Relaxed structures from a DFT study of GaEt3 adsorbed on Si(100)-(2×1), with one F on each dimer atom

They can include metastable forms and reference structures, such as a clean host or a free molecule. Learned potentials proposed many of the starting structures, and made any amorphous part.

A slab (C6F8GaH31Si56), relaxed in r2SCAN+rVV10 with the first 32 atoms held:
102
Lattice="10.8715 0 0 0 10.8715 0 0 0 31" pbc="T T F"
H 0.805 0.805 5.004
H 6.24 0.804 5
H 1.912 1.912 5.004
H 7.35 1.914 5
H 3.523 3.523 5.004
H 8.957 3.522 5
H 4.63 4.63 5.004
H 10.068 4.632 5
H 0.804 6.24 5
H 6.241 6.241 5.004
H 7.348 7.348 5.004
H 1.914 7.35 5
H 3.522 8.957 5
H 8.959 8.959 5.004
H 4.632 10.068 5
H 10.066 10.066 5.004
Si 0 0 5.927
Si 5.436 0 5.927
Si 2.718 2.718 5.927
Si 8.154 2.718 5.927
Si 0 5.436 5.927
Si 5.436 5.436 5.927
Si 2.718 8.154 5.927
Si 8.154 8.154 5.927
Si 4.077 1.359 7.286
Si 9.513 1.359 7.286
Si 1.359 4.077 7.286
Si 6.795 4.077 7.286
Si 4.077 6.795 7.286
Si 9.513 6.795 7.286
Si 1.359 9.513 7.286
Si 6.795 9.513 7.286
Si 8.136 0.022 8.644
Si 5.456 2.701 8.643
Si 10.849 2.737 8.643
Si 8.17 5.416 8.642
Si 2.7 5.457 8.644
Si 0.023 8.135 8.642
Si 5.415 8.171 8.644
Si 2.738 10.848 8.641
Si 1.354 1.35 9.924
Si 4.082 4.083 9.933
Si 6.792 6.792 9.934
Si 9.519 9.516 9.927
Si 6.796 1.364 10.07
Si 9.506 4.076 10.068
Si 1.363 6.798 10.071
Si 4.075 9.509 10.07
Si 2.716 2.711 11.236
Si 8.158 8.156 11.244
Si 5.438 5.438 11.278
Si 0.004 10.867 11.267
Si 10.866 5.44 11.449
Si 5.436 -0.001 11.452
Si 8.148 2.723 11.471
Si 2.72 8.153 11.475
Si 9.567 1.303 12.729
Si 4.014 1.413 12.707
Si 1.406 4.01 12.694
Si 9.453 6.854 12.716
Si 6.856 9.456 12.709
Si 1.306 9.566 12.749
Si 6.737 4.136 12.758
Si 4.138 6.746 12.755
Si 2.22 0.513 13.934
Si 0.503 2.218 13.924
Si 4.92 3.202 13.935
Si 3.203 4.916 13.899
Si 5.954 7.669 13.946
Si 10.361 8.651 13.936
Si 8.652 10.367 13.928
Si 7.665 5.948 13.951
F 2.627 0.167 15.443
F 0.118 2.624 15.424
F 5.284 2.739 15.423
F 2.684 5.304 15.384
F 8.146 5.566 15.429
F 5.585 8.168 15.42
F 10.719 8.246 15.443
F 8.252 10.754 15.43
H 2.702 7.955 15.993
H 5.398 5.296 16.102
C 2.726 8.205 17.061
H 2.89 2.974 17.219
C 5.349 5.496 17.188
H 2.06 9.061 17.199
H 5.734 6.511 17.312
H 3.741 8.541 17.281
H 0.604 4.062 17.621
H 7.257 4.495 17.602
Ga 3.431 5.398 17.699
H 1.281 6.731 17.727
H 5.842 3.469 17.829
C 6.218 4.487 17.941
C 2.321 7.012 17.926
C 2.688 3.611 18.09
C 1.195 3.613 18.422
H 0.803 2.604 18.584
H 3.263 3.156 18.904
H 6.229 4.71 19.011
H 2.346 7.296 18.984
H 0.992 4.191 19.327

A slab (C6F8GaH31Si56), relaxed in r2SCAN+rVV10 with the first 32 atoms held:
102
Lattice="10.8715 0 0 0 10.8715 0 0 0 31" pbc="T T F"
H 0.805 0.805 5.004
H 6.24 0.804 5
H 1.912 1.912 5.004
H 7.35 1.914 5
H 3.523 3.523 5.004
H 8.957 3.522 5
H 4.63 4.63 5.004
H 10.068 4.632 5
H 0.804 6.24 5
H 6.241 6.241 5.004
H 7.348 7.348 5.004
H 1.914 7.35 5
H 3.522 8.957 5
H 8.959 8.959 5.004
H 4.632 10.068 5
H 10.066 10.066 5.004
Si 0 0 5.927
Si 5.436 0 5.927
Si 2.718 2.718 5.927
Si 8.154 2.718 5.927
Si 0 5.436 5.927
Si 5.436 5.436 5.927
Si 2.718 8.154 5.927
Si 8.154 8.154 5.927
Si 4.077 1.359 7.286
Si 9.513 1.359 7.286
Si 1.359 4.077 7.286
Si 6.795 4.077 7.286
Si 4.077 6.795 7.286
Si 9.513 6.795 7.286
Si 1.359 9.513 7.286
Si 6.795 9.513 7.286
Si 8.132 0.022 8.644
Si 5.456 2.698 8.643
Si 10.851 2.738 8.643
Si 8.175 5.416 8.642
Si 2.699 5.455 8.644
Si 0.021 8.133 8.642
Si 5.416 8.175 8.642
Si 2.738 10.851 8.642
Si 1.357 1.356 9.926
Si 4.078 4.075 9.933
Si 6.798 6.797 9.926
Si 9.512 9.513 9.926
Si 6.793 1.362 10.073
Si 9.512 4.077 10.071
Si 1.359 6.793 10.07
Si 4.078 9.514 10.07
Si 2.716 2.71 11.254
Si 5.444 5.437 11.252
Si 8.156 8.155 11.254
Si 10.869 10.87 11.252
Si 5.432 0.004 11.466
Si 8.152 2.722 11.467
Si -0.001 5.435 11.463
Si 2.719 8.155 11.46
Si 9.57 1.301 12.724
Si 4.012 1.417 12.736
Si 1.412 4.008 12.723
Si 6.74 4.145 12.735
Si 4.144 6.741 12.718
Si 9.454 6.852 12.728
Si 6.853 9.457 12.722
Si 1.301 9.571 12.722
Si 2.209 0.495 13.945
Si 0.494 2.213 13.945
Si 4.946 3.212 13.94
Si 3.219 4.935 13.904
Si 5.939 7.661 13.937
Si 10.372 8.655 13.93
Si 8.658 10.367 13.93
Si 7.656 5.945 13.952
F 2.603 0.033 15.426
F 0.039 2.628 15.422
F 5.425 2.738 15.391
F 2.714 5.439 15.363
F 8.103 5.556 15.438
F 5.516 8.112 15.414
F 10.767 8.263 15.433
F 8.268 10.756 15.434
H 2.948 2.676 16.125
H 5.335 5.504 16.148
H 0.479 5.671 17.025
C 2.826 2.876 17.203
C 5.287 5.253 17.223
H 5.946 4.388 17.338
H 1.757 2.769 17.403
Ga 3.401 4.739 17.566
H 3.325 0.823 17.794
H 4.7 1.923 17.791
H 6.807 6.734 17.769
H 5.15 7.309 17.943
C 3.632 1.85 18.005
H 2.415 7.027 17.997
C 0.685 5.717 18.098
C 5.793 6.433 18.05
C 2.156 6.033 18.376
H 0.395 4.75 18.517
H 0.013 6.47 18.519
H 3.506 2.007 19.079
H 5.816 6.179 19.113
H 2.338 6.078 19.456

A slab (C6F8GaH31Si56), relaxed in r2SCAN+rVV10 with the first 32 atoms held:
102
Lattice="10.8715 0 0 0 10.8715 0 0 0 31" pbc="T T F"
H 0.805 0.805 5.004
H 6.24 0.804 5
H 1.912 1.912 5.004
H 7.35 1.914 5
H 3.523 3.523 5.004
H 8.957 3.522 5
H 4.63 4.63 5.004
H 10.068 4.632 5
H 0.804 6.24 5
H 6.241 6.241 5.004
H 7.348 7.348 5.004
H 1.914 7.35 5
H 3.522 8.957 5
H 8.959 8.959 5.004
H 4.632 10.068 5
H 10.066 10.066 5.004
Si 0 0 5.927
Si 5.436 0 5.927
Si 2.718 2.718 5.927
Si 8.154 2.718 5.927
Si 0 5.436 5.927
Si 5.436 5.436 5.927
Si 2.718 8.154 5.927
Si 8.154 8.154 5.927
Si 4.077 1.359 7.286
Si 9.513 1.359 7.286
Si 1.359 4.077 7.286
Si 6.795 4.077 7.286
Si 4.077 6.795 7.286
Si 9.513 6.795 7.286
Si 1.359 9.513 7.286
Si 6.795 9.513 7.286
Si 8.13 0.019 8.643
Si 5.452 2.696 8.641
Si 10.856 2.734 8.642
Si 8.176 5.419 8.643
Si 2.697 5.458 8.642
Si 0.018 8.134 8.643
Si 5.416 8.178 8.643
Si 2.743 10.848 8.644
Si 1.365 1.355 9.929
Si 4.074 4.075 9.925
Si 6.798 6.803 9.927
Si 9.505 9.509 9.93
Si 6.781 1.348 10.07
Si 9.517 4.077 10.063
Si 1.367 6.807 10.07
Si 4.082 9.514 10.08
Si 5.432 5.445 11.237
Si 0.003 10.861 11.247
Si 2.717 2.718 11.258
Si 8.143 8.164 11.273
Si 8.143 2.716 11.438
Si 0.012 5.437 11.451
Si 2.73 8.156 11.475
Si 5.431 10.869 11.491
Si 9.555 1.299 12.692
Si 4.02 1.43 12.747
Si 1.428 4.032 12.723
Si 6.739 4.141 12.694
Si 4.13 6.716 12.724
Si 9.465 6.845 12.714
Si 1.318 9.579 12.732
Si 6.839 9.452 12.775
Si 2.188 0.541 13.913
Si 0.469 2.233 13.889
Si 4.923 3.272 13.908
Si 7.657 5.931 13.91
Si 5.926 7.619 13.933
Si 10.383 8.649 13.908
Si 8.685 10.364 13.923
Si 3.196 4.956 13.982
F 3.889 9.356 14.376
F 0.035 2.601 15.397
F 5.383 2.925 15.415
F 8.044 5.528 15.418
F 10.768 8.252 15.423
F 2.465 0.322 15.521
F 5.641 7.844 15.534
F 8.396 10.761 15.454
H 5.754 0.549 15.721
H 1.818 6.009 15.702
C 2.76 5.451 15.752
H 3.522 6.168 16.07
Ga 4.062 9.615 16.212
H 1.927 3.554 16.448
C 5.481 0 16.626
H 2.154 8.006 16.662
C 2.658 4.303 16.757
H 3.62 3.808 16.887
H 6.368 10.301 16.912
C 2.787 8.625 17.297
H 4.176 1.524 17.491
C 5.078 0.964 17.745
H 2.341 4.68 17.732
H 2.125 9.385 17.725
H 5.866 1.694 17.943
H 4.124 7.05 18.03
C 3.44 7.809 18.416
H 4.879 0.432 18.678
H 2.692 7.293 19.023
H 4.021 8.444 19.089

The free adsorbate (C6GaH15), relaxed in r2SCAN+rVV10:
22
C6GaH15
Ga 0.153 0.365 0.097
C -2.664 0.907 -0.511
C -1.591 1.169 0.552
H -3.64 1.305 -0.219
H -2.405 1.368 -1.467
H -2.793 -0.162 -0.698
H -1.91 0.74 1.509
H -1.479 2.243 0.728
C 3.099 0.637 -0.139
C 1.823 1.406 0.198
H 3.064 0.226 -1.15
H 3.992 1.265 -0.074
H 3.248 -0.207 0.539
H 1.882 1.837 1.204
H 1.705 2.27 -0.467
C -0.718 -2.419 0.422
C 0.145 -1.526 -0.475
H -0.329 -2.461 1.443
H -1.745 -2.054 0.489
H -0.763 -3.449 0.057
H -0.242 -1.551 -1.501
H 1.167 -1.909 -0.533
